Relaxed structures from a DFT study of a neutral Te atom on P's site in H-covered InP(001)-2×2

They can include metastable forms and reference structures, such as a clean host or a free molecule. Learned potentials proposed many of the starting structures, and made any amorphous part.

A slab (H16In56P63Te), relaxed in r2SCAN+rVV10 with the first 28 atoms held:
136
Lattice="11.7716 0 0 0 11.7716 0 0 0 35" pbc="T T F"
H 0.703 0.703 6
H 6.588 0.703 6
H 2.24 2.24 6
H 8.126 2.24 6
H 5.183 5.183 6
H 11.069 5.183 6
H 0.703 6.588 6
H 6.588 6.588 6
H 2.24 8.126 6
H 8.126 8.126 6
H 5.183 11.069 6
H 11.069 11.069 6
P 1.472 1.472 6.929
P 7.357 1.472 6.929
P 4.414 4.414 6.929
P 10.3 4.414 6.929
P 1.472 7.357 6.929
P 7.357 7.357 6.929
P 4.414 10.3 6.929
P 10.3 10.3 6.929
In 2.943 0 8.4
In 8.829 0 8.4
In 0 2.943 8.4
In 5.886 2.943 8.4
In 2.943 5.886 8.4
In 8.829 5.886 8.4
In 0 8.829 8.4
In 5.886 8.829 8.4
P 4.409 1.506 9.874
P 10.289 1.511 9.871
P 1.506 4.408 9.873
P 7.397 4.403 9.873
P 4.403 7.397 9.87
P 10.294 7.392 9.874
P 1.511 10.29 9.873
P 7.393 10.294 9.873
In 0.031 0.033 11.305
In 5.92 0.033 11.321
In 0.032 5.916 11.321
In 5.916 5.919 11.302
In 3.008 3.008 11.376
In 8.896 3.009 11.387
In 3.011 8.894 11.385
In 8.897 8.897 11.376
P 1.505 1.508 12.789
P 7.397 1.508 12.807
P 4.475 4.479 12.828
P 1.512 7.393 12.804
P 7.391 7.395 12.784
P 4.477 10.358 12.849
P 10.362 10.364 12.833
P 10.362 4.473 12.852
In 2.97 0.055 14.286
In 8.877 0.053 14.297
In 0.059 2.969 14.297
In 5.938 2.994 14.284
In 2.984 5.932 14.292
In 8.853 5.946 14.284
In 0.056 8.876 14.286
In 5.952 8.862 14.292
P 4.442 1.537 15.746
P 10.328 7.423 15.745
P 10.361 1.504 15.78
P 1.535 4.441 15.768
P 7.394 4.471 15.768
P 4.475 7.39 15.764
P 7.424 10.331 15.768
P 1.506 10.359 15.771
In 5.935 0.067 17.18
In 8.878 2.994 17.216
In 0.022 5.925 17.18
In 2.998 8.875 17.199
In 0.049 0.041 17.293
In 2.985 2.967 17.272
In 5.93 5.931 17.27
In 8.905 8.887 17.272
P 1.481 7.42 18.641
P 4.447 10.385 18.649
P 7.405 1.515 18.67
P 10.352 4.461 18.678
P 7.441 7.387 18.746
P 1.519 1.514 18.785
P 4.479 4.426 18.753
P 10.352 10.348 18.792
In 2.806 5.814 20.059
In 6.056 9.057 20.059
In 3.032 0.028 20.231
In 8.861 0.108 20.215
In 5.965 2.926 20.22
In 11.761 3.002 20.216
In 8.938 5.905 20.221
In 0.07 8.832 20.231
P 4.537 1.443 21.718
P 10.272 1.594 21.719
P 7.523 4.343 21.662
P 1.415 4.503 21.705
P 10.424 7.33 21.718
Te 4.365 7.501 21.736
P 1.567 10.3 21.689
P 7.363 10.452 21.705
In 0.037 0.057 23.009
In 2.98 2.983 22.994
In 8.885 8.887 22.994
In 6.106 5.76 23.154
In 5.942 0.048 23.389
In 8.88 2.987 23.396
In 0.046 5.924 23.389
In 2.777 9.089 23.598
P 1.518 1.521 24.417
P 4.435 4.44 24.437
P 7.426 7.432 24.436
P 10.346 10.348 24.418
P 7.395 1.527 24.951
P 10.339 4.472 24.952
P 1.464 7.392 25.008
P 4.474 10.402 25.008
In 0.105 2.752 26.147
In 9.114 11.762 26.148
In 2.91 0.336 26.197
In 5.669 3.042 26.181
In 3.236 5.88 26.174
In 8.824 6.198 26.18
In 5.987 8.63 26.174
In 11.531 8.956 26.198
P 2.254 3.727 27.321
P 6.656 5.211 27.31
P 8.139 9.612 27.32
P 0.748 11.118 27.328
P 10.954 0.912 27.671
P 3.816 2.171 27.722
P 5.092 6.775 27.686
P 9.695 8.05 27.722
H 1.905 4.082 28.646
H 6.994 4.873 28.643
H 7.784 9.96 28.646
H 1.079 10.789 28.665

A slab (H16In56P63Te), relaxed in r2SCAN+rVV10 with the first 28 atoms held:
136
Lattice="11.7716 0 0 0 11.7716 0 0 0 35" pbc="T T F"
H 0.703 0.703 6
H 6.588 0.703 6
H 2.24 2.24 6
H 8.126 2.24 6
H 5.183 5.183 6
H 11.069 5.183 6
H 0.703 6.588 6
H 6.588 6.588 6
H 2.24 8.126 6
H 8.126 8.126 6
H 5.183 11.069 6
H 11.069 11.069 6
P 1.472 1.472 6.929
P 7.357 1.472 6.929
P 4.414 4.414 6.929
P 10.3 4.414 6.929
P 1.472 7.357 6.929
P 7.357 7.357 6.929
P 4.414 10.3 6.929
P 10.3 10.3 6.929
In 2.943 0 8.4
In 8.829 0 8.4
In 0 2.943 8.4
In 5.886 2.943 8.4
In 2.943 5.886 8.4
In 8.829 5.886 8.4
In 0 8.829 8.4
In 5.886 8.829 8.4
P 4.407 1.509 9.872
P 10.29 1.509 9.874
P 1.509 4.407 9.872
P 7.395 4.405 9.872
P 4.405 7.394 9.872
P 10.294 7.394 9.874
P 1.51 10.29 9.874
P 7.394 10.293 9.874
In 0.03 0.029 11.312
In 5.922 0.038 11.314
In 0.039 5.922 11.315
In 5.923 5.922 11.309
In 3.006 3.006 11.378
In 8.89 3.006 11.383
In 3.006 8.889 11.383
In 8.899 8.899 11.381
P 1.507 1.506 12.796
P 7.397 1.506 12.812
P 4.477 4.475 12.832
P 10.362 4.475 12.832
P 1.507 7.396 12.812
P 7.398 7.396 12.796
P 4.476 10.361 12.832
P 10.362 10.361 12.846
In 2.971 0.038 14.283
In 8.873 0.051 14.31
In 0.037 2.968 14.284
In 5.933 2.989 14.29
In 2.992 5.933 14.29
In 8.887 5.954 14.283
In 0.051 8.871 14.31
In 5.954 8.885 14.283
P 4.46 1.502 15.754
P 10.36 1.505 15.788
P 1.503 4.459 15.75
P 7.428 4.458 15.75
P 4.458 7.428 15.753
P 10.33 7.423 15.788
P 7.425 10.33 15.785
P 1.506 10.36 15.784
In 5.932 0.028 17.235
In 2.833 2.835 17.165
In 8.893 2.996 17.243
In 0.032 5.928 17.235
In 6.092 6.09 17.155
In 2.993 8.896 17.243
In 0.031 0.027 17.309
In 8.895 8.896 17.317
P 7.44 1.482 18.684
P 10.351 4.463 18.707
P 1.483 7.439 18.684
P 4.465 10.348 18.707
P 1.487 1.485 18.827
Te 4.465 4.463 18.84
P 7.436 7.435 18.827
P 10.351 10.348 18.816
In 3.034 0 20.255
In 8.867 0.07 20.263
In 11.762 3.02 20.256
In 8.937 5.902 20.254
In 0.06 8.853 20.266
In 5.894 8.923 20.256
In 6.15 2.761 20.431
In 2.777 6.161 20.428
P 10.273 1.593 21.748
P 10.424 7.33 21.748
P 1.595 10.271 21.723
P 7.333 10.424 21.722
P 4.521 1.399 21.788
P 7.524 4.402 21.759
P 1.404 4.521 21.759
P 4.404 7.524 21.787
In 0.058 0.04 23.025
In 2.988 3.005 23.039
In 5.938 5.919 23.038
In 8.868 8.884 23.025
In 5.956 0.003 23.448
In 8.892 2.999 23.447
In 0.035 5.924 23.446
In 2.97 8.92 23.448
P 1.521 1.519 24.426
P 4.464 4.461 24.434
P 7.405 7.404 24.426
P 10.349 10.348 24.422
P 7.409 1.516 24.976
P 10.35 4.461 25.005
P 1.518 7.407 24.976
P 4.464 10.347 25.004
In 2.923 0.307 26.177
In 0.123 2.734 26.179
In 5.687 3.053 26.173
In 3.24 5.87 26.173
In 8.803 6.188 26.178
In 6.004 8.616 26.178
In 11.565 8.945 26.168
In 9.133 11.75 26.169
P 2.276 3.712 27.329
P 6.651 5.211 27.329
P 8.159 9.596 27.326
P 0.769 11.098 27.325
P 10.978 0.888 27.693
P 3.839 2.15 27.696
P 5.088 6.773 27.697
P 9.721 8.035 27.692
H 1.938 4.053 28.66
H 6.989 4.87 28.66
H 7.82 9.936 28.657
H 1.108 10.758 28.657

A slab (H16In56P63Te), relaxed in r2SCAN+rVV10 with the first 28 atoms held:
136
Lattice="11.7716 0 0 0 11.7716 0 0 0 35" pbc="T T F"
H 0.703 0.703 6
H 6.588 0.703 6
H 2.24 2.24 6
H 8.126 2.24 6
H 5.183 5.183 6
H 11.069 5.183 6
H 0.703 6.588 6
H 6.588 6.588 6
H 2.24 8.126 6
H 8.126 8.126 6
H 5.183 11.069 6
H 11.069 11.069 6
P 1.472 1.472 6.929
P 7.357 1.472 6.929
P 4.414 4.414 6.929
P 10.3 4.414 6.929
P 1.472 7.357 6.929
P 7.357 7.357 6.929
P 4.414 10.3 6.929
P 10.3 10.3 6.929
In 2.943 0 8.4
In 8.829 0 8.4
In 0 2.943 8.4
In 5.886 2.943 8.4
In 2.943 5.886 8.4
In 8.829 5.886 8.4
In 0 8.829 8.4
In 5.886 8.829 8.4
P 4.411 1.505 9.872
P 10.286 1.513 9.872
P 1.506 4.41 9.874
P 7.399 4.4 9.872
P 4.402 7.397 9.874
P 10.296 7.392 9.874
P 1.512 10.287 9.873
P 7.391 10.297 9.872
In 0.024 0.028 11.3
In 5.914 0.028 11.323
In 0.036 5.922 11.326
In 5.914 5.91 11.3
In 3.017 3.014 11.37
In 8.9 3.014 11.391
In 3.006 8.892 11.393
In 8.899 8.903 11.37
P 1.508 1.509 12.766
P 7.395 1.509 12.805
P 4.475 4.477 12.84
P 1.509 7.395 12.821
P 7.394 7.394 12.766
P 10.363 10.361 12.841
P 10.364 4.479 12.858
P 4.472 10.359 12.858
In 2.945 0.058 14.28
In 8.869 0.055 14.291
In 0.09 2.98 14.281
In 5.939 2.982 14.291
In 2.989 5.935 14.311
In 8.866 5.978 14.281
In 5.941 8.83 14.28
In 0.048 8.873 14.311
P 7.376 4.513 15.748
P 7.439 10.289 15.748
P 10.399 1.49 15.752
P 4.403 1.552 15.751
P 1.539 4.443 15.786
P 4.474 7.389 15.789
P 10.329 7.424 15.79
P 1.504 10.36 15.786
In 9.044 3.16 17.066
In 5.766 11.649 17.056
In 0.067 5.949 17.226
In 2.972 8.86 17.234
In 0.061 0.044 17.323
In 2.978 2.993 17.33
In 5.934 5.943 17.322
In 8.877 8.867 17.33
Te 7.403 1.517 18.691
P 10.383 4.496 18.718
P 1.517 7.404 18.705
P 4.431 10.317 18.717
P 1.518 1.518 18.814
P 4.434 4.493 18.807
P 7.404 7.404 18.814
P 10.38 10.319 18.809
In 3.021 0.018 20.253
In 0.019 3.021 20.255
In 8.918 5.916 20.253
In 2.942 5.995 20.266
In 0.097 8.816 20.269
In 5.892 8.895 20.254
In 5.805 3.107 20.438
In 9.005 11.705 20.436
P 1.442 4.538 21.722
P 10.423 7.325 21.748
P 4.388 7.484 21.747
P 1.6 10.272 21.722
P 4.501 1.423 21.785
P 10.31 1.614 21.785
P 7.501 4.421 21.757
P 7.312 10.388 21.757
In 0.087 0.035 23.053
In 2.954 3.002 23.054
In 5.942 5.953 23.052
In 8.87 8.857 23.053
In 5.95 0.033 23.446
In 8.863 3.004 23.446
In 0.06 5.916 23.418
In 2.981 8.893 23.418
P 4.464 4.461 24.423
P 10.349 10.348 24.423
P 1.519 1.52 24.463
P 7.405 7.406 24.463
P 7.406 1.518 24.988
P 10.353 4.465 24.988
P 1.52 7.404 24.966
P 4.459 10.345 24.988
In 2.931 0.299 26.193
In 0.108 2.739 26.195
In 5.678 3.063 26.175
In 3.243 5.867 26.165
In 8.813 6.179 26.194
In 5.997 8.63 26.196
In 11.57 8.942 26.165
In 9.135 11.746 26.174
P 2.273 3.714 27.333
P 6.65 5.212 27.339
P 8.162 9.597 27.339
P 0.768 11.094 27.334
P 10.974 0.882 27.705
P 3.838 2.155 27.705
P 5.083 6.772 27.699
P 9.729 8.036 27.698
H 1.945 4.064 28.665
H 6.975 4.863 28.672
H 7.839 9.947 28.672
H 1.099 10.745 28.665

A slab (H16In56P63Te), relaxed in r2SCAN+rVV10 with the first 28 atoms held:
136
Lattice="11.7716 0 0 0 11.7716 0 0 0 35" pbc="T T F"
H 0.703 0.703 6
H 6.588 0.703 6
H 2.24 2.24 6
H 8.126 2.24 6
H 5.183 5.183 6
H 11.069 5.183 6
H 0.703 6.588 6
H 6.588 6.588 6
H 2.24 8.126 6
H 8.126 8.126 6
H 5.183 11.069 6
H 11.069 11.069 6
P 1.472 1.472 6.929
P 7.357 1.472 6.929
P 4.414 4.414 6.929
P 10.3 4.414 6.929
P 1.472 7.357 6.929
P 7.357 7.357 6.929
P 4.414 10.3 6.929
P 10.3 10.3 6.929
In 2.943 0 8.4
In 8.829 0 8.4
In 0 2.943 8.4
In 5.886 2.943 8.4
In 2.943 5.886 8.4
In 8.829 5.886 8.4
In 0 8.829 8.4
In 5.886 8.829 8.4
P 4.407 1.507 9.876
P 10.292 1.509 9.878
P 1.505 4.409 9.863
P 7.398 4.403 9.875
P 4.402 7.399 9.879
P 10.294 7.393 9.877
P 1.512 10.289 9.88
P 7.392 10.294 9.863
In 0.035 0.032 11.321
In 5.907 0.009 11.313
In 0.055 5.929 11.314
In 5.921 5.916 11.305
In 2.987 3.004 11.369
In 8.895 3.012 11.387
In 3.009 8.896 11.404
In 8.904 8.92 11.368
P 1.509 1.506 12.811
P 7.414 1.469 12.79
P 4.444 4.49 12.824
P 10.399 4.459 12.839
P 1.512 7.396 12.829
P 7.379 7.431 12.777
P 4.474 10.36 12.873
P 10.366 10.362 12.855
In 5.778 2.82 14.167
In 9.025 6.111 14.168
In 2.957 0.044 14.327
In 8.875 0.035 14.336
In 0.08 2.973 14.337
In 2.975 5.936 14.339
In 0.071 8.89 14.328
In 5.95 8.873 14.338
P 4.412 1.505 15.829
P 10.4 1.467 15.798
P 1.543 4.439 15.812
Te 7.384 4.482 15.821
P 4.448 7.42 15.802
P 10.362 7.456 15.829
P 7.428 10.325 15.812
P 1.504 10.363 15.815
In 5.935 0.027 17.257
In 0.064 5.928 17.257
In 2.977 8.898 17.276
In 0.066 0.026 17.368
In 9.047 2.826 17.435
In 2.979 2.995 17.361
In 8.879 8.895 17.361
In 5.755 6.11 17.542
P 1.518 7.404 18.724
P 4.465 10.35 18.731
P 1.521 1.517 18.848
P 7.389 1.48 18.757
P 10.388 4.48 18.764
P 4.422 4.445 18.895
P 7.424 7.447 18.889
P 10.351 10.348 18.854
In 3.039 0.016 20.283
In 8.845 0.069 20.311
In 5.976 2.945 20.303
In 0.031 3.02 20.311
In 8.921 5.896 20.303
In 2.924 5.987 20.314
In 0.084 8.827 20.282
In 5.885 8.942 20.315
P 7.485 4.383 21.748
P 1.6 10.269 21.732
P 4.542 1.438 21.767
P 10.276 1.593 21.765
P 1.444 4.536 21.773
P 10.431 7.327 21.767
P 4.384 7.484 21.766
P 7.332 10.425 21.773
In 0.063 0.034 23.034
In 2.994 2.994 23.049
In 5.941 5.927 23.038
In 8.875 8.875 23.049
In 5.945 0.042 23.447
In 8.87 2.999 23.436
In 0.055 5.923 23.447
In 2.976 8.893 23.432
P 1.523 1.514 24.433
P 4.471 4.462 24.439
P 7.407 7.398 24.438
P 10.355 10.346 24.434
P 7.41 1.522 24.992
P 10.347 4.459 24.992
P 1.523 7.407 24.987
P 4.462 10.346 24.987
In 2.925 0.3 26.177
In 0.12 2.733 26.174
In 5.685 3.06 26.182
In 3.248 5.866 26.176
In 8.808 6.184 26.182
In 6.003 8.621 26.175
In 11.569 8.944 26.178
In 9.136 11.749 26.174
P 2.274 3.709 27.33
P 6.654 5.215 27.342
P 8.16 9.595 27.33
P 0.771 11.098 27.336
P 10.98 0.889 27.698
P 3.835 2.147 27.698
P 5.092 6.777 27.7
P 9.722 8.033 27.698
H 1.934 4.047 28.662
H 6.99 4.879 28.676
H 7.821 9.934 28.662
H 1.108 10.762 28.669

A slab (H16In56P63Te), relaxed in r2SCAN+rVV10 with the first 28 atoms held:
136
Lattice="11.7716 0 0 0 11.7716 0 0 0 35" pbc="T T F"
H 0.703 0.703 6
H 6.588 0.703 6
H 2.24 2.24 6
H 8.126 2.24 6
H 5.183 5.183 6
H 11.069 5.183 6
H 0.703 6.588 6
H 6.588 6.588 6
H 2.24 8.126 6
H 8.126 8.126 6
H 5.183 11.069 6
H 11.069 11.069 6
P 1.472 1.472 6.929
P 7.357 1.472 6.929
P 4.414 4.414 6.929
P 10.3 4.414 6.929
P 1.472 7.357 6.929
P 7.357 7.357 6.929
P 4.414 10.3 6.929
P 10.3 10.3 6.929
In 2.943 0 8.4
In 8.829 0 8.4
In 0 2.943 8.4
In 5.886 2.943 8.4
In 2.943 5.886 8.4
In 8.829 5.886 8.4
In 0 8.829 8.4
In 5.886 8.829 8.4
P 4.409 1.505 9.864
P 10.289 1.512 9.88
P 1.507 4.407 9.876
P 7.399 4.402 9.878
P 4.403 7.398 9.875
P 10.294 7.392 9.863
P 1.509 10.292 9.878
P 7.393 10.294 9.877
In 0.032 0.034 11.321
In 5.929 0.055 11.314
In 0.01 5.907 11.313
In 5.916 5.92 11.305
In 3.004 2.988 11.369
In 8.896 3.009 11.404
In 3.012 8.895 11.387
In 8.92 8.904 11.368
P 1.506 1.509 12.811
P 7.396 1.512 12.829
P 4.491 4.444 12.824
P 1.469 7.414 12.79
P 7.431 7.379 12.777
P 4.459 10.399 12.838
P 10.36 4.475 12.873
P 10.362 10.366 12.855
In 2.822 5.78 14.168
In 6.108 9.023 14.169
In 2.975 0.081 14.337
In 8.892 0.072 14.328
In 0.043 2.956 14.328
In 5.934 2.973 14.339
In 8.875 5.951 14.338
In 0.033 8.873 14.336
P 4.44 1.542 15.816
P 10.363 1.505 15.819
P 1.506 4.412 15.825
P 7.42 4.448 15.799
Te 4.482 7.385 15.826
P 10.326 7.428 15.815
P 1.466 10.4 15.794
P 7.456 10.362 15.825
In 5.931 0.061 17.257
In 8.895 2.979 17.276
In 0.03 5.932 17.257
In 0.029 0.064 17.368
In 2.992 2.982 17.361
In 8.892 8.881 17.361
In 2.822 9.051 17.436
In 6.114 5.752 17.543
P 7.403 1.519 18.724
P 10.35 4.465 18.731
P 1.518 1.522 18.848
P 1.48 7.389 18.758
P 4.48 10.388 18.765
P 4.445 4.422 18.895
P 7.447 7.425 18.889
P 10.348 10.351 18.854
In 3.032 0.043 20.311
In 8.839 0.096 20.282
In 5.975 2.912 20.313
In 0.004 3.027 20.282
In 8.954 5.897 20.315
In 2.957 5.987 20.302
In 0.057 8.833 20.311
In 5.884 8.909 20.304
P 7.484 4.384 21.739
P 1.438 4.542 21.74
P 1.593 10.275 21.738
P 7.327 10.431 21.74
P 4.537 1.444 21.8
P 10.269 1.6 21.758
P 10.425 7.332 21.8
P 4.384 7.485 21.774
In 0.052 0.045 23.033
In 2.976 3.012 23.048
In 5.945 5.923 23.037
In 8.857 8.894 23.048
In 5.952 0.027 23.447
In 8.864 3.005 23.431
In 0.071 5.917 23.447
In 2.97 8.899 23.436
P 1.514 1.523 24.433
P 4.462 4.471 24.438
P 7.398 7.407 24.437
P 10.346 10.355 24.434
P 7.407 1.523 24.987
P 10.346 4.462 24.987
P 1.522 7.41 24.991
P 4.459 10.347 24.991
In 2.919 0.306 26.173
In 0.113 2.738 26.177
In 5.68 3.062 26.175
In 3.247 5.872 26.182
In 8.807 6.19 26.174
In 5.997 8.622 26.181
In 11.563 8.95 26.173
In 9.131 11.756 26.178
P 2.27 3.714 27.331
P 6.653 5.216 27.334
P 8.155 9.599 27.331
P 0.765 11.104 27.332
P 10.975 0.894 27.702
P 3.832 2.151 27.695
P 5.091 6.778 27.708
P 9.717 8.037 27.695
H 1.932 4.05 28.664
H 6.993 4.876 28.665
H 7.818 9.936 28.664
H 1.105 10.765 28.663
